Relaxed structures from a DFT study of these cases:
- the reaction Ga(OCH3)* + CH3OH(g) → Ga(OCH3)2* + H* (on O) at a top Ga atom (originally bonded to 3 O) on bare β-Ga2O3(010)
- a top Ga atom (originally bonded to 3 O) carrying 1 OCH3 (the surface has 1 H on its O atoms) on bare β-Ga2O3(010)
- a top Ga atom (originally bonded to 3 O) carrying 2 OCH3 (the surface has 2 H on its O atoms) on bare β-Ga2O3(010)

They can include metastable forms and reference structures, such as a clean host or a free molecule. Learned potentials proposed many of the starting structures, and made any amorphous part.

A slab (C2Ga48H8O74), relaxed in r2SCAN+rVV10 with the first 40 atoms held:
132
Lattice="11.595 0 0 -2.9132 11.8541 0 0 0 27.5" pbc="T T F"
O 1.456 0.069 6.014
O 7.253 0.069 6.014
O 1.499 3.641 6.036
O 7.296 3.641 6.036
O 4.134 3.983 6
O 9.931 3.983 6
O -1.263 7.878 6
O 4.535 7.878 6
O 1.372 8.219 6.035
O 7.17 8.219 6.035
O 1.416 11.791 6.014
O 7.213 11.791 6.014
Ga 1.415 1.8 6.404
Ga 7.213 1.8 6.404
Ga -0.049 4.481 6.366
Ga 5.748 4.481 6.366
Ga 2.92 7.38 6.366
Ga 8.718 7.38 6.366
Ga 1.456 10.06 6.404
Ga 7.253 10.06 6.404
Ga 4.34 0.983 7.488
Ga 10.137 0.983 7.488
Ga 3.006 4.064 7.471
Ga 8.803 4.064 7.471
Ga -0.135 7.796 7.471
Ga 5.663 7.796 7.471
Ga -1.469 10.877 7.488
Ga 4.329 10.877 7.488
O 0.099 5.854 7.574
O 5.896 5.854 7.574
O 2.772 6.006 7.574
O 8.57 6.006 7.574
O 0.068 2.008 7.723
O 5.866 2.008 7.723
O 2.818 2.07 7.684
O 8.616 2.07 7.684
O 0.053 9.79 7.684
O 5.85 9.79 7.684
O 2.803 9.852 7.722
O 8.6 9.852 7.722
O 4.194 4.086 9.013
O 10.001 4.083 9.046
O 4.3 0.016 9.121
O 10.087 0.017 9.11
O 1.528 3.859 9.139
O 7.386 3.893 9.07
O -1.302 7.811 9.061
O 4.475 7.758 9.053
O 1.307 8.002 9.14
O 7.089 7.983 9.125
O -1.425 11.834 9.1
O 4.374 11.823 9.133
Ga 7.142 1.889 9.214
Ga 0.011 4.941 9.208
Ga 5.823 4.912 9.186
Ga 2.847 6.94 9.189
Ga 8.663 6.981 9.166
Ga 1.561 9.976 9.233
Ga 1.317 1.881 9.284
Ga 7.316 9.967 9.251
Ga 3 3.985 10.466
Ga 8.804 4.074 10.504
Ga 5.651 7.767 10.532
O 2.78 2.062 10.612
O 8.567 2.074 10.639
Ga -0.129 7.84 10.552
Ga -1.477 10.844 10.618
Ga 4.327 1.045 10.653
Ga 10.093 1.005 10.661
O 5.927 1.955 10.663
O 0.034 5.942 10.736
O 2.704 5.879 10.653
O 5.833 5.857 10.737
O 8.67 5.999 10.681
O 0.11 9.81 10.709
O 5.867 9.764 10.687
O 2.751 9.966 10.737
O 8.51 9.965 10.745
Ga 4.355 10.864 10.709
O 0.14 1.797 10.798
O 4.095 4.043 11.984
O 7.422 3.981 11.95
O 10.073 4.014 12.027
O 4.345 7.74 12.007
O -1.405 7.969 12.11
O 7.103 7.971 12.14
O 9.926 0.003 12.212
Ga 7.142 2 12.214
O 1.371 7.978 12.152
Ga 1.569 9.992 12.23
O 4.338 0.075 12.275
O 7.233 0.056 12.273
O 1.387 3.713 12.319
Ga 5.748 4.696 12.285
Ga 0.011 4.955 12.34
Ga 2.82 6.754 12.288
Ga 8.66 6.939 12.278
Ga 7.263 9.967 12.32
O -1.337 11.751 12.254
Ga 1.095 1.777 12.51
Ga 8.77 4.115 13.321
Ga 5.605 7.801 13.317
O 5.812 2.653 13.377
Ga 2.903 3.971 13.426
Ga -0.043 7.743 13.399
Ga -1.525 10.364 13.433
Ga 4.593 1.341 13.642
O 8.551 2.336 13.658
O 5.662 9.582 13.673
O 2.845 9.796 13.727
Ga 9.889 1.058 13.758
O 2.881 5.745 13.793
O 8.456 5.848 13.768
O -0.093 6.018 13.814
O 5.916 5.988 13.756
O 0.074 9.579 13.811
O 8.444 9.86 13.785
O -0.039 1.649 13.948
O 2.937 2.169 13.864
H 6.925 5.931 13.948
Ga 4.379 10.986 13.875
H 2.282 10.01 14.484
O 5.757 0.272 14.827
O 8.725 0.026 14.907
H 7.084 10.388 15.632
H 6.788 1.857 15.718
C 6.118 1.04 15.99
C 6.396 11.148 16.001
H 5.214 1.446 16.454
H 9.836 0.002 16.645
H 5.603 10.675 16.584
H 6.611 0.39 16.714

A slab (C2Ga48H8O74), relaxed in r2SCAN+rVV10 with the first 40 atoms held:
132
Lattice="11.595 0 0 -2.9132 11.8541 0 0 0 27.5" pbc="T T F"
O 1.456 0.069 6.014
O 7.253 0.069 6.014
O 1.499 3.641 6.036
O 7.296 3.641 6.036
O 4.134 3.983 6
O 9.931 3.983 6
O -1.263 7.878 6
O 4.535 7.878 6
O 1.372 8.219 6.035
O 7.17 8.219 6.035
O 1.416 11.791 6.014
O 7.213 11.791 6.014
Ga 1.415 1.8 6.404
Ga 7.213 1.8 6.404
Ga -0.049 4.481 6.366
Ga 5.748 4.481 6.366
Ga 2.92 7.38 6.366
Ga 8.718 7.38 6.366
Ga 1.456 10.06 6.404
Ga 7.253 10.06 6.404
Ga 4.34 0.983 7.488
Ga 10.137 0.983 7.488
Ga 3.006 4.064 7.471
Ga 8.803 4.064 7.471
Ga -0.135 7.796 7.471
Ga 5.663 7.796 7.471
Ga -1.469 10.877 7.488
Ga 4.329 10.877 7.488
O 0.099 5.854 7.574
O 5.896 5.854 7.574
O 2.772 6.006 7.574
O 8.57 6.006 7.574
O 0.068 2.008 7.723
O 5.866 2.008 7.723
O 2.818 2.07 7.684
O 8.616 2.07 7.684
O 0.053 9.79 7.684
O 5.85 9.79 7.684
O 2.803 9.852 7.722
O 8.6 9.852 7.722
O 4.205 4.083 9.009
O 10.007 4.081 9.04
O 4.295 0.023 9.122
O 10.082 0.006 9.105
O 1.537 3.86 9.135
O 7.387 3.899 9.069
O -1.294 7.808 9.065
O 4.48 7.754 9.07
O 1.31 8 9.137
O 7.088 7.978 9.13
O -1.431 11.835 9.097
O 4.375 11.827 9.13
Ga 7.138 1.895 9.211
Ga 0.017 4.937 9.206
Ga 5.827 4.924 9.198
Ga 2.847 6.941 9.188
Ga 8.669 6.984 9.164
Ga 1.559 9.981 9.236
Ga 1.321 1.882 9.274
Ga 7.31 9.959 9.252
Ga 3.017 3.974 10.461
Ga 8.817 4.074 10.499
Ga 5.656 7.762 10.549
O 2.775 2.061 10.609
O 8.572 2.076 10.628
O 2.724 5.867 10.647
Ga -0.112 7.833 10.556
Ga -1.478 10.832 10.606
Ga 10.082 0.993 10.652
Ga 4.33 1.051 10.655
O 5.928 1.967 10.663
O 0.053 5.929 10.738
O 8.675 5.994 10.673
O 0.109 9.811 10.708
O 5.855 9.754 10.698
O 2.734 9.983 10.731
O 8.507 9.959 10.743
Ga 4.343 10.869 10.708
O 0.117 1.815 10.769
O 5.813 5.852 10.766
O 7.448 3.983 11.943
O 4.083 4.03 11.996
O 10.09 4.012 12.026
O 4.33 7.749 12.089
O -1.389 7.954 12.101
O 1.391 7.957 12.141
O 7.122 7.956 12.132
O 9.955 0.001 12.21
Ga 7.169 2.002 12.202
O -1.334 11.776 12.227
O 4.352 0.105 12.284
O 7.278 0.078 12.26
Ga 5.754 4.637 12.315
Ga 2.813 6.694 12.294
Ga 8.684 6.924 12.273
Ga 1.538 10.031 12.26
Ga 7.271 9.961 12.329
O 1.388 3.686 12.354
Ga 0.026 4.954 12.351
Ga 1.037 1.777 12.467
H 3.498 9.049 13.004
Ga 8.79 4.107 13.321
Ga 5.674 7.768 13.346
O 5.846 2.683 13.368
Ga -0.019 7.754 13.389
Ga -1.506 10.402 13.423
Ga 2.912 3.936 13.463
O 3.002 9.731 13.507
Ga 4.634 1.358 13.66
O 8.569 2.331 13.659
O 0.1 9.609 13.743
O 5.706 9.563 13.683
Ga 9.897 1.048 13.763
O 2.878 5.714 13.81
O 8.477 5.84 13.769
O -0.082 6.028 13.815
O 5.947 5.957 13.769
O 8.477 9.859 13.778
O -0.028 1.633 13.949
H 6.962 5.896 13.95
Ga 4.388 11.004 13.876
O 3.01 2.176 13.973
O 5.814 0.234 14.76
O 8.748 0.013 14.909
H 7.147 10.408 15.63
H 6.846 1.672 15.873
C 6.112 0.877 16.013
C 6.421 11.131 16.001
H 5.193 1.292 16.434
H 5.633 10.608 16.548
H 6.504 0.14 16.717
H 6.899 11.843 16.676

A slab (C2Ga48H8O74), relaxed in r2SCAN+rVV10 with the first 40 atoms held:
132
Lattice="11.595 0 0 -2.9132 11.8541 0 0 0 27.5" pbc="T T F"
O 1.456 0.069 6.014
O 7.253 0.069 6.014
O 1.499 3.641 6.036
O 7.296 3.641 6.036
O 4.134 3.983 6
O 9.931 3.983 6
O -1.263 7.878 6
O 4.535 7.878 6
O 1.372 8.219 6.035
O 7.17 8.219 6.035
O 1.416 11.791 6.014
O 7.213 11.791 6.014
Ga 1.415 1.8 6.404
Ga 7.213 1.8 6.404
Ga -0.049 4.481 6.366
Ga 5.748 4.481 6.366
Ga 2.92 7.38 6.366
Ga 8.718 7.38 6.366
Ga 1.456 10.06 6.404
Ga 7.253 10.06 6.404
Ga 4.34 0.983 7.488
Ga 10.137 0.983 7.488
Ga 3.006 4.064 7.471
Ga 8.803 4.064 7.471
Ga -0.135 7.796 7.471
Ga 5.663 7.796 7.471
Ga -1.469 10.877 7.488
Ga 4.329 10.877 7.488
O 0.099 5.854 7.574
O 5.896 5.854 7.574
O 2.772 6.006 7.574
O 8.57 6.006 7.574
O 0.068 2.008 7.723
O 5.866 2.008 7.723
O 2.818 2.07 7.684
O 8.616 2.07 7.684
O 0.053 9.79 7.684
O 5.85 9.79 7.684
O 2.803 9.852 7.722
O 8.6 9.852 7.722
O 4.207 4.083 9.008
O 10.007 4.081 9.04
O 4.295 0.023 9.12
O 10.081 0.006 9.106
O 1.537 3.86 9.135
O 7.39 3.9 9.069
O -1.292 7.809 9.066
O 4.48 7.753 9.07
O 1.311 8.001 9.138
O 7.089 7.978 9.129
O -1.431 11.835 9.097
O 4.376 11.827 9.131
Ga 7.139 1.895 9.209
Ga 0.017 4.938 9.207
Ga 5.829 4.924 9.197
Ga 2.848 6.94 9.188
Ga 8.671 6.985 9.163
Ga 1.558 9.981 9.235
Ga 1.322 1.883 9.275
Ga 7.311 9.958 9.252
Ga 3.02 3.973 10.459
Ga 8.817 4.076 10.499
O 2.776 2.063 10.605
O 8.572 2.074 10.628
O 2.723 5.865 10.646
Ga -0.109 7.834 10.557
Ga 5.656 7.761 10.55
Ga -1.478 10.833 10.606
Ga 10.08 0.989 10.655
Ga 4.331 1.054 10.653
O 5.929 1.968 10.658
O 0.054 5.93 10.74
O 8.679 5.997 10.673
O 0.109 9.812 10.709
O 5.854 9.752 10.698
O 2.735 9.982 10.731
O 8.507 9.958 10.744
Ga 4.344 10.868 10.706
O 0.116 1.811 10.772
O 5.813 5.85 10.766
O 7.45 3.986 11.941
O 4.079 4.032 11.999
O 10.091 4.015 12.025
O 4.331 7.743 12.091
O -1.387 7.958 12.105
O 1.392 7.957 12.139
O 7.124 7.952 12.131
Ga 7.176 2.002 12.198
O -1.338 11.774 12.23
O 7.035 11.85 12.214
O 4.345 0.11 12.278
O 7.268 0.075 12.263
Ga 5.753 4.631 12.313
Ga 2.812 6.69 12.294
Ga 8.688 6.922 12.275
Ga 1.545 10.039 12.259
Ga 7.273 9.958 12.332
O 1.383 3.679 12.366
Ga 0.027 4.954 12.353
Ga 1.023 1.772 12.473
H 3.496 9.022 13.007
Ga 8.791 4.105 13.321
Ga 5.678 7.76 13.345
O 5.848 2.675 13.355
Ga -0.015 7.755 13.389
Ga -1.505 10.395 13.421
Ga 2.909 3.933 13.468
O 3.006 9.709 13.509
O 8.572 2.328 13.643
Ga 4.635 1.363 13.668
O 5.711 9.557 13.682
Ga 9.888 1.039 13.772
O 2.874 5.712 13.811
O 8.48 5.838 13.77
O 5.948 5.949 13.771
O -0.081 6.03 13.816
O 0.106 9.612 13.753
O 8.479 9.854 13.78
Ga 4.391 10.995 13.868
O -0.034 1.619 13.958
O 3.013 2.177 13.991
H 6.962 5.889 13.951
O 5.782 0.2 14.728
O 8.729 0.011 14.915
H 7.144 10.418 15.639
C 6.401 11.125 16.007
H 2.21 10.612 16.076
C 2.502 11.667 16.054
H 4.573 0.414 16.406
H 5.616 10.585 16.539
H 3.343 11.834 16.734
H 6.858 11.84 16.695

A slab (C2Ga48H8O74), relaxed in r2SCAN+rVV10 with the first 40 atoms held:
132
Lattice="11.595 0 0 -2.9132 11.8541 0 0 0 27.5" pbc="T T F"
O 1.456 0.069 6.014
O 7.253 0.069 6.014
O 1.499 3.641 6.036
O 7.296 3.641 6.036
O 4.134 3.983 6
O 9.931 3.983 6
O -1.263 7.878 6
O 4.535 7.878 6
O 1.372 8.219 6.035
O 7.17 8.219 6.035
O 1.416 11.791 6.014
O 7.213 11.791 6.014
Ga 1.415 1.8 6.404
Ga 7.213 1.8 6.404
Ga -0.049 4.481 6.366
Ga 5.748 4.481 6.366
Ga 2.92 7.38 6.366
Ga 8.718 7.38 6.366
Ga 1.456 10.06 6.404
Ga 7.253 10.06 6.404
Ga 4.34 0.983 7.488
Ga 10.137 0.983 7.488
Ga 3.006 4.064 7.471
Ga 8.803 4.064 7.471
Ga -0.135 7.796 7.471
Ga 5.663 7.796 7.471
Ga -1.469 10.877 7.488
Ga 4.329 10.877 7.488
O 0.099 5.854 7.574
O 5.896 5.854 7.574
O 2.772 6.006 7.574
O 8.57 6.006 7.574
O 0.068 2.008 7.723
O 5.866 2.008 7.723
O 2.818 2.07 7.684
O 8.616 2.07 7.684
O 0.053 9.79 7.684
O 5.85 9.79 7.684
O 2.803 9.852 7.722
O 8.6 9.852 7.722
O 4.214 4.093 9.007
O 10.015 4.081 9.046
O 1.471 0.002 9.096
O 4.288 0.038 9.138
O 1.542 3.874 9.144
O 7.402 3.887 9.055
O 4.495 7.741 9.069
O -1.287 7.787 9.06
O 1.316 8.008 9.141
O 7.098 7.965 9.124
O 4.376 11.819 9.142
O 7.166 11.849 9.093
Ga 7.127 1.882 9.209
Ga 5.851 4.91 9.184
Ga 0.017 4.95 9.21
Ga 2.851 6.958 9.171
Ga 8.677 6.975 9.164
Ga 1.336 1.897 9.271
Ga 7.308 9.949 9.254
Ga 1.54 9.995 9.274
Ga 3.042 4.005 10.45
Ga 8.819 4.068 10.497
Ga 5.691 7.725 10.54
Ga 10.05 0.973 10.631
O 2.792 2.11 10.622
O 8.561 2.071 10.627
O 2.69 5.893 10.639
Ga -0.116 7.865 10.556
Ga -1.476 10.835 10.597
Ga 4.321 1.04 10.697
O 0.062 1.861 10.728
O 5.915 1.98 10.658
O 8.692 5.982 10.668
O 5.869 9.738 10.684
O 0.067 9.805 10.664
O 8.512 9.958 10.741
Ga 4.359 10.849 10.725
O 5.842 5.803 10.758
O 0.06 5.938 10.751
O 2.728 10.007 10.768
O 7.476 3.987 11.93
O 4.4 7.671 12.026
O 10.098 4.017 12.06
O 4.003 4.206 12.065
O -1.382 7.883 12.12
O 7.136 7.929 12.119
O 1.382 8.015 12.145
O 9.966 -0.001 12.198
Ga 7.17 1.978 12.187
Ga 2.82 6.835 12.217
O -1.356 11.846 12.203
O 4.348 0.147 12.348
O 7.272 0.058 12.284
Ga 5.767 4.597 12.318
Ga 0.011 4.976 12.349
Ga 8.667 6.885 12.282
Ga 7.293 9.949 12.331
Ga 0.826 1.764 12.442
Ga 1.762 10.062 12.445
O 1.321 3.638 12.485
O 5.823 2.747 13.278
Ga 8.769 4.077 13.335
Ga 5.66 7.801 13.33
Ga -0.033 7.84 13.391
Ga -1.486 10.501 13.438
Ga 2.892 3.844 13.477
O 8.533 2.303 13.646
O 5.786 9.57 13.65
O 2.991 9.693 13.734
Ga 9.81 0.978 13.794
Ga 4.68 1.397 13.756
O 2.675 5.743 13.8
O 8.514 5.816 13.793
O 5.903 5.965 13.775
O 0.151 6.086 13.833
O 0.079 9.655 13.79
O 8.519 9.88 13.762
Ga 4.338 10.891 13.88
O -0.11 1.583 13.987
H 6.882 5.893 14.017
H 1.712 5.894 14.08
O 3.141 2.257 14.26
O 5.827 0.369 14.824
O 5.767 11.814 14.931
H 7.144 10.407 15.643
H 2.023 10.727 15.962
C 6.371 11.08 16.015
C 2.448 11.728 16.081
H 4.606 0.542 16.504
H 5.599 10.5 16.524
H 6.794 11.795 16.723
H 3.289 11.688 16.78

A slab (C2Ga48H8O74), relaxed in r2SCAN+rVV10 with the first 40 atoms held:
132
Lattice="11.595 0 0 -2.9132 11.8541 0 0 0 27.5" pbc="T T F"
O 1.456 0.069 6.014
O 7.253 0.069 6.014
O 1.499 3.641 6.036
O 7.296 3.641 6.036
O 4.134 3.983 6
O 9.931 3.983 6
O -1.263 7.878 6
O 4.535 7.878 6
O 1.372 8.219 6.035
O 7.17 8.219 6.035
O 1.416 11.791 6.014
O 7.213 11.791 6.014
Ga 1.415 1.8 6.404
Ga 7.213 1.8 6.404
Ga -0.049 4.481 6.366
Ga 5.748 4.481 6.366
Ga 2.92 7.38 6.366
Ga 8.718 7.38 6.366
Ga 1.456 10.06 6.404
Ga 7.253 10.06 6.404
Ga 4.34 0.983 7.488
Ga 10.137 0.983 7.488
Ga 3.006 4.064 7.471
Ga 8.803 4.064 7.471
Ga -0.135 7.796 7.471
Ga 5.663 7.796 7.471
Ga -1.469 10.877 7.488
Ga 4.329 10.877 7.488
O 0.099 5.854 7.574
O 5.896 5.854 7.574
O 2.772 6.006 7.574
O 8.57 6.006 7.574
O 0.068 2.008 7.723
O 5.866 2.008 7.723
O 2.818 2.07 7.684
O 8.616 2.07 7.684
O 0.053 9.79 7.684
O 5.85 9.79 7.684
O 2.803 9.852 7.722
O 8.6 9.852 7.722
O 4.195 4.092 9.042
O 9.982 4.112 9.044
O -1.341 7.781 9.032
O 4.443 7.777 9.024
O 1.502 -0.001 9.1
O 4.306 0.014 9.118
O 10.109 0.006 9.11
O 1.547 3.881 9.12
O 7.346 3.874 9.133
O 1.301 7.992 9.125
O 7.097 7.98 9.134
O 4.372 11.826 9.129
Ga 0.011 4.933 9.192
Ga 5.812 4.927 9.179
Ga 2.83 6.929 9.183
Ga 8.64 6.931 9.191
Ga 1.315 1.895 9.271
Ga 7.131 1.875 9.28
Ga 1.577 9.973 9.255
Ga 7.339 9.967 9.254
Ga 2.99 3.995 10.502
Ga 8.799 3.995 10.509
Ga -0.17 7.861 10.496
Ga 5.603 7.876 10.487
O 2.781 2.084 10.608
O 8.602 2.071 10.605
O 5.884 9.763 10.623
Ga -1.369 10.892 10.647
Ga 4.298 1.023 10.657
Ga 10.098 0.99 10.659
O 2.813 5.907 10.684
O 8.579 5.929 10.714
O 0.051 5.972 10.689
O 5.849 5.972 10.685
O 0.132 9.782 10.665
O 8.639 9.948 10.684
Ga 4.381 10.853 10.691
O 5.94 1.827 10.786
O 0.105 1.879 10.762
O 2.768 9.97 10.772
O 4.2 3.973 12.032
O 10.013 4.04 12.042
O -1.377 7.884 12.042
O 7.198 3.823 12.122
O 1.399 3.878 12.145
O 4.463 7.831 12.062
O 1.531 0.019 12.22
O 4.204 0.004 12.226
Ga 5.731 4.917 12.198
O 1.473 8.008 12.184
O 7.095 11.768 12.21
Ga -0.048 5.026 12.299
Ga 2.907 6.848 12.281
Ga 8.701 6.892 12.301
O 7.275 8.125 12.318
Ga 1.615 9.982 12.316
O 4.417 11.786 12.317
Ga 1.072 1.908 12.45
Ga 7.818 10.002 12.363
Ga 6.867 1.845 12.497
Ga 8.681 4.033 13.314
Ga -0.034 7.785 13.348
Ga 2.865 4.107 13.354
Ga 5.739 7.807 13.392
O 8.478 2.259 13.645
Ga 4.048 1.109 13.72
Ga 9.886 1.055 13.71
O 2.655 2.337 13.723
O 5.982 5.993 13.742
O 0.168 9.583 13.659
O 2.987 5.838 13.783
O 8.454 5.783 13.77
O -0.064 6.059 13.79
Ga -1.202 10.819 13.755
Ga 4.691 10.754 13.81
O -0.1 1.789 13.877
O 5.659 1.835 13.888
H 7.012 5.888 13.926
O 8.775 10.069 13.913
O 2.885 10.161 13.925
O 5.623 9.3 14.31
H 2.472 8.295 14.806
O 2.805 0.071 14.884
O 5.878 11.846 14.873
C 2.613 9.345 15.086
H 2.27 0.817 15.2
H 1.718 9.714 15.582
H 3.463 9.383 15.768
H 7.271 10.589 15.796
C 6.482 11.291 16.064
H 9.794 0.267 16.649
H 5.72 10.777 16.648

A slab (C2Ga48H8O74), relaxed in r2SCAN+rVV10 with the first 40 atoms held:
132
Lattice="11.595 0 0 -2.9132 11.8541 0 0 0 27.5" pbc="T T F"
O 1.456 0.069 6.014
O 7.253 0.069 6.014
O 1.499 3.641 6.036
O 7.296 3.641 6.036
O 4.134 3.983 6
O 9.931 3.983 6
O -1.263 7.878 6
O 4.535 7.878 6
O 1.372 8.219 6.035
O 7.17 8.219 6.035
O 1.416 11.791 6.014
O 7.213 11.791 6.014
Ga 1.415 1.8 6.404
Ga 7.213 1.8 6.404
Ga -0.049 4.481 6.366
Ga 5.748 4.481 6.366
Ga 2.92 7.38 6.366
Ga 8.718 7.38 6.366
Ga 1.456 10.06 6.404
Ga 7.253 10.06 6.404
Ga 4.34 0.983 7.488
Ga 10.137 0.983 7.488
Ga 3.006 4.064 7.471
Ga 8.803 4.064 7.471
Ga -0.135 7.796 7.471
Ga 5.663 7.796 7.471
Ga -1.469 10.877 7.488
Ga 4.329 10.877 7.488
O 0.099 5.854 7.574
O 5.896 5.854 7.574
O 2.772 6.006 7.574
O 8.57 6.006 7.574
O 0.068 2.008 7.723
O 5.866 2.008 7.723
O 2.818 2.07 7.684
O 8.616 2.07 7.684
O 0.053 9.79 7.684
O 5.85 9.79 7.684
O 2.803 9.852 7.722
O 8.6 9.852 7.722
O 4.201 4.088 9.038
O 10.006 4.094 9.029
O -1.337 7.788 9.037
O 4.452 7.776 9.028
O 4.299 0.015 9.116
O 10.096 0.013 9.116
O 1.556 3.874 9.121
O 7.356 3.878 9.124
O 1.304 7.99 9.124
O 7.102 7.984 9.123
O -1.425 11.84 9.115
O 4.359 11.838 9.118
Ga 0.028 4.929 9.191
Ga 5.816 4.928 9.187
Ga 2.841 6.932 9.181
Ga 8.642 6.94 9.175
Ga 1.559 9.976 9.246
Ga 1.308 1.885 9.278
Ga 7.121 1.885 9.277
Ga 7.345 9.974 9.272
Ga 3.009 3.989 10.501
Ga 8.824 3.985 10.48
Ga -0.149 7.859 10.493
Ga 5.628 7.871 10.487
O 2.776 2.084 10.618
O 8.594 2.084 10.609
O 5.87 9.769 10.618
Ga 4.286 1.015 10.657
Ga 10.087 0.984 10.674
O 2.803 5.899 10.675
O 8.602 5.901 10.678
O 0.047 5.964 10.691
O 5.848 5.965 10.691
O 0.117 9.787 10.668
Ga -1.42 10.873 10.671
Ga 4.366 10.85 10.662
O 0.094 1.878 10.771
O 5.907 1.869 10.765
O 2.758 9.964 10.755
O 8.571 9.979 10.754
O 4.199 3.998 12.047
O -1.349 7.891 12.035
O 9.998 4.061 12.053
O 4.442 7.841 12.055
O 1.548 0.026 12.232
O 7.168 3.837 12.157
O 1.387 3.867 12.155
Ga 8.738 6.902 12.218
O 1.472 7.997 12.172
O 7.286 8.03 12.165
O 1.31 11.848 12.232
O 7.07 11.809 12.244
O 4.386 11.85 12.247
Ga -0.041 5.025 12.305
Ga 5.717 4.977 12.262
Ga 2.911 6.835 12.271
Ga 1.614 9.972 12.294
Ga 1.066 1.902 12.457
Ga 6.815 1.877 12.478
Ga 7.644 9.971 12.452
Ga 8.662 3.998 13.295
Ga 5.787 7.776 13.314
Ga 2.859 4.104 13.358
Ga -0.018 7.784 13.352
Ga 4.028 1.097 13.727
Ga 9.885 1.083 13.739
O 2.651 2.335 13.73
O 8.454 2.253 13.679
O 0.208 9.58 13.676
Ga -1.207 10.788 13.739
Ga 4.737 10.838 13.715
O 2.912 5.84 13.786
O 8.472 5.797 13.763
O 5.999 6.035 13.765
O -0.125 6.06 13.794
O 5.975 9.509 13.774
O -0.1 1.812 13.9
O 5.645 1.815 13.897
H 7.437 5.908 13.931
O 8.793 10.008 13.895
O 3.011 10.102 13.885
H 2.777 8.186 14.728
O 8.758 0.011 14.908
O 2.783 0.057 14.879
C 2.804 9.242 15.023
H 2.239 0.804 15.179
H 1.865 9.505 15.507
H 3.619 9.367 15.742
H 7.251 10.532 15.705
C 6.452 11.196 16.037
H 5.692 10.625 16.571
H 9.754 0.113 16.704

A slab (C2Ga48H8O74), relaxed in r2SCAN+rVV10 with the first 40 atoms held:
132
Lattice="11.595 0 0 -2.9132 11.8541 0 0 0 27.5" pbc="T T F"
O 1.456 0.069 6.014
O 7.253 0.069 6.014
O 1.499 3.641 6.036
O 7.296 3.641 6.036
O 4.134 3.983 6
O 9.931 3.983 6
O -1.263 7.878 6
O 4.535 7.878 6
O 1.372 8.219 6.035
O 7.17 8.219 6.035
O 1.416 11.791 6.014
O 7.213 11.791 6.014
Ga 1.415 1.8 6.404
Ga 7.213 1.8 6.404
Ga -0.049 4.481 6.366
Ga 5.748 4.481 6.366
Ga 2.92 7.38 6.366
Ga 8.718 7.38 6.366
Ga 1.456 10.06 6.404
Ga 7.253 10.06 6.404
Ga 4.34 0.983 7.488
Ga 10.137 0.983 7.488
Ga 3.006 4.064 7.471
Ga 8.803 4.064 7.471
Ga -0.135 7.796 7.471
Ga 5.663 7.796 7.471
Ga -1.469 10.877 7.488
Ga 4.329 10.877 7.488
O 0.099 5.854 7.574
O 5.896 5.854 7.574
O 2.772 6.006 7.574
O 8.57 6.006 7.574
O 0.068 2.008 7.723
O 5.866 2.008 7.723
O 2.818 2.07 7.684
O 8.616 2.07 7.684
O 0.053 9.79 7.684
O 5.85 9.79 7.684
O 2.803 9.852 7.722
O 8.6 9.852 7.722
O 4.198 4.087 9.039
O 9.981 4.088 9.046
O -1.333 7.785 9.034
O 4.441 7.776 9.014
O 4.32 0.023 9.12
O 10.099 0.018 9.123
O 1.549 3.877 9.109
O 7.353 3.866 9.138
O 1.302 7.993 9.116
O 7.108 7.988 9.138
O -1.407 11.846 9.112
O 4.373 11.833 9.124
Ga 7.124 1.875 9.245
Ga 0.012 4.922 9.185
Ga 5.81 4.925 9.175
Ga 2.826 6.93 9.181
Ga 8.649 6.941 9.19
Ga 1.317 1.886 9.274
Ga 1.571 9.979 9.255
Ga 7.356 9.974 9.275
Ga 2.986 3.992 10.503
Ga 8.798 4.011 10.508
Ga -0.151 7.862 10.498
Ga 5.601 7.884 10.471
O 2.787 2.085 10.59
O 5.879 9.76 10.599
Ga 4.297 1.031 10.665
Ga 10.113 0.97 10.693
O 8.568 2.046 10.687
O 2.838 5.905 10.678
O 8.579 5.934 10.711
O 0.053 5.962 10.674
O 5.869 5.984 10.67
O 0.144 9.795 10.663
O 8.652 9.981 10.713
Ga 4.376 10.83 10.667
Ga -1.347 10.922 10.695
O 0.112 1.866 10.771
O 5.937 1.859 10.753
O 2.766 9.961 10.768
O 4.23 3.971 12.021
O 10.015 4.036 12.024
O -1.364 7.871 12.025
O 7.216 3.843 12.118
O 1.425 3.886 12.106
O 4.491 7.829 12.062
O 1.48 7.983 12.139
O 4.275 0.038 12.23
Ga 5.739 4.94 12.182
O 1.553 0.021 12.284
Ga 7.047 1.849 12.295
Ga -0.031 5.01 12.28
Ga 2.924 6.852 12.274
Ga 8.719 6.896 12.3
Ga 1.593 9.989 12.313
O 4.44 11.787 12.287
O 7.109 11.757 12.253
O 7.327 8.158 12.36
Ga 7.935 10.021 12.438
Ga 1.091 1.9 12.476
Ga 8.714 4.044 13.315
Ga 2.878 4.108 13.334
Ga -0.016 7.762 13.333
Ga 5.772 7.821 13.389
O 0.18 9.543 13.607
Ga 9.888 1.066 13.735
O 2.681 2.342 13.663
O 8.438 2.27 13.673
O 6.008 5.998 13.731
Ga 3.908 0.971 13.817
O 5.665 1.771 13.801
O -0.172 1.934 13.826
O 3.014 5.835 13.771
O 8.472 5.785 13.774
O -0.058 6.035 13.772
Ga 4.711 10.736 13.779
H 7.04 5.892 13.915
O 2.906 10.179 13.899
Ga -1.107 10.884 13.935
O 8.851 10.116 13.993
O 5.636 9.3 14.325
H 6.114 1.956 14.633
O 8.761 0.01 14.88
H 2.453 8.37 14.871
O 0.058 11.821 14.968
C 2.595 9.432 15.1
H 1.692 9.846 15.543
H 3.432 9.501 15.798
H 7.263 10.623 15.798
C 6.455 11.3 16.071
H 5.698 10.757 16.635
H 9.742 0.276 16.673
